Relaxed surfaces of Ba2IF3 (P4/nmm)

Miller indices refer to the conventional cell with roughly a = 4.5 Å, c = 14.5 Å. A slab's termination, or an adsorbate's site, needn't be the most stable one. Unless it was free, the lattice is the bulk crystal's, which may come from another functional.

A (001) slab (4 Ba, 6 F and 2 I atoms), relaxed in r2SCAN:
12
Lattice="4.4667 0 0 0 4.4667 0 0 0 28.014" pbc="T T F"
I 1.117 1.117 7.859
Ba 3.35 3.35 9.507
F 3.35 1.117 10.984
F 1.117 3.35 10.984
Ba 1.117 1.117 12.484
F 3.35 1.117 14.007
F 1.117 3.35 14.007
Ba 3.35 3.35 15.53
F 3.35 1.117 17.03
F 1.117 3.35 17.03
Ba 1.117 1.117 18.507
I 3.35 3.35 20.155
